Relaxed crystal structures

Rb2Ag2GeS4 (C2/c), relaxed in r2SCAN:
{"group": "C2/c", "cell": {"a": 7.568, "b": 22.159, "c": 6.383, "beta": 116.09}, "sites": [["Rb", "4e", 0, 0.0609, 0.25], ["Rb", "4e", 0, 0.8085, 0.25], ["Ag", "4e", 0, 0.3192, 0.25], ["Ag", "4e", 0, 0.4631, 0.25], ["Ge", "4e", 0, 0.6221, 0.25], ["S", "8f", 0.1971, 0.3199, 0.6592], ["S", "8f", 0.2025, 0.4351, 0.0479]]}

K2Ag2GeSe4 (C2/c), relaxed in r2SCAN:
{"group": "C2/c", "cell": {"a": 7.705, "b": 22.178, "c": 6.602, "beta": 116.95}, "sites": [["K", "4e", 0, 0.0641, 0.25], ["K", "4e", 0, 0.8084, 0.25], ["Ag", "4e", 0, 0.3083, 0.25], ["Ag", "4e", 0, 0.4654, 0.25], ["Ge", "4e", 0, 0.6245, 0.25], ["Se", "8f", 0.2131, 0.3144, 0.6678], ["Se", "8f", 0.2179, 0.4344, 0.0634]]}

K2Ag2SnSe4 (Ibam), relaxed in r2SCAN:
{"group": "Ibam", "cell": {"a": 5.834, "b": 12.447, "c": 14.128}, "sites": [["K", "8j", 0.2271, 0.3787, 0], ["Ag", "8g", 0, 0.2802, 0.25], ["Sn", "4a", 0, 0, 0.25], ["Se", "16k", 0.2193, 0.1188, 0.1345]]}

K2Ag2SnTe4 (Ibam), relaxed in r2SCAN:
{"group": "Ibam", "cell": {"a": 6.058, "b": 13.495, "c": 15.196}, "sites": [["K", "8j", 0.2355, 0.3824, 0], ["Ag", "8g", 0, 0.2684, 0.25], ["Sn", "4a", 0, 0, 0.25], ["Te", "16k", 0.2301, 0.1219, 0.1357]]}

Na2Ag2SnTe4 (C2/m), relaxed in r2SCAN:
{"group": "C2/m", "cell": {"a": 15.644, "b": 9.364, "c": 7.652, "beta": 94.59}, "sites": [["Na", "2c", 0, 0, 0.5], ["Na", "2d", 0, 0.5, 0.5], ["Na", "4f", 0.25, 0.25, 0.5], ["Ag", "8j", 0.9311, 0.2479, 0.8609], ["Sn", "4i", 0.6791, 0, 0.885], ["Te", "4i", 0.16, 0, 0.2514], ["Te", "4i", 0.6668, 0, 0.2417], ["Te", "8j", 0.9019, 0.2543, 0.2462]]}

Li2Ag2SiTe4 (Ccce), relaxed in r2SCAN:
{"group": "Ccce", "origin": 1, "cell": {"a": 12.69, "b": 12.84, "c": 6.509}, "sites": [["Li", "8e", 0.2859, 0, 0], ["Ag", "8f", 0, 0.2911, 0], ["Si", "4a", 0, 0, 0], ["Te", "16i", 0.123, 0.1197, 0.1947]]}

Li2Ag2SiTe4 (I-42m), relaxed in r2SCAN:
{"group": "I-42m", "cell": {"a": 6.716, "c": 10.854}, "sites": [["Li", "4c", 0, 0.5, 0], ["Ag", "4e", 0, 0, 0.3693], ["Si", "2a", 0, 0, 0], ["Te", "8i", 0.2055, 0.2055, 0.1476]]}

Li4SiTe4 (I-42m), relaxed in r2SCAN:
{"group": "I-42m", "cell": {"a": 6.757, "c": 11.349}, "sites": [["Li", "4c", 0, 0.5, 0], ["Li", "4e", 0, 0, 0.306], ["Si", "2a", 0, 0, 0], ["Te", "8i", 0.2094, 0.2094, 0.1343]]}

Li2Ag2SnTe4 (Ccce), relaxed in r2SCAN:
{"group": "Ccce", "origin": 1, "cell": {"a": 12.772, "b": 13.016, "c": 6.629}, "sites": [["Li", "8e", 0.2835, 0, 0], ["Ag", "8f", 0, 0.2892, 0], ["Sn", "4a", 0, 0, 0], ["Te", "16i", 0.133, 0.13, 0.2095]]}

Li2Ag2SiSe4 (Pban), relaxed in r2SCAN:
{"group": "Pban", "origin": 1, "cell": {"a": 6.173, "b": 11.435, "c": 6.724}, "sites": [["Ag", "4h", 0.2501, 0, 0.5], ["Li", "4i", 0, 0.292, 0], ["Si", "2a", 0, 0, 0], ["Se", "8m", 0.1957, 0.1235, 0.1978]]}

Li2Ag2SiSe4 (Ccce), relaxed in r2SCAN:
{"group": "Ccce", "origin": 1, "cell": {"a": 11.315, "b": 13.389, "c": 6.27}, "sites": [["Li", "8e", 0.2969, 0, 0], ["Ag", "8d", 0, 0.25, 0.25], ["Si", "4a", 0, 0, 0], ["Se", "16i", 0.1255, 0.0999, 0.1895]]}

Li2Ag2GeS4 (Ccce), relaxed in r2SCAN:
{"group": "Ccce", "origin": 1, "cell": {"a": 10.687, "b": 12.859, "c": 6.128}, "sites": [["Li", "8e", 0.2979, 0, 0], ["Ag", "8d", 0, 0.25, 0.25], ["Ge", "4a", 0, 0, 0], ["S", "16i", 0.1275, 0.1005, 0.1939]]}
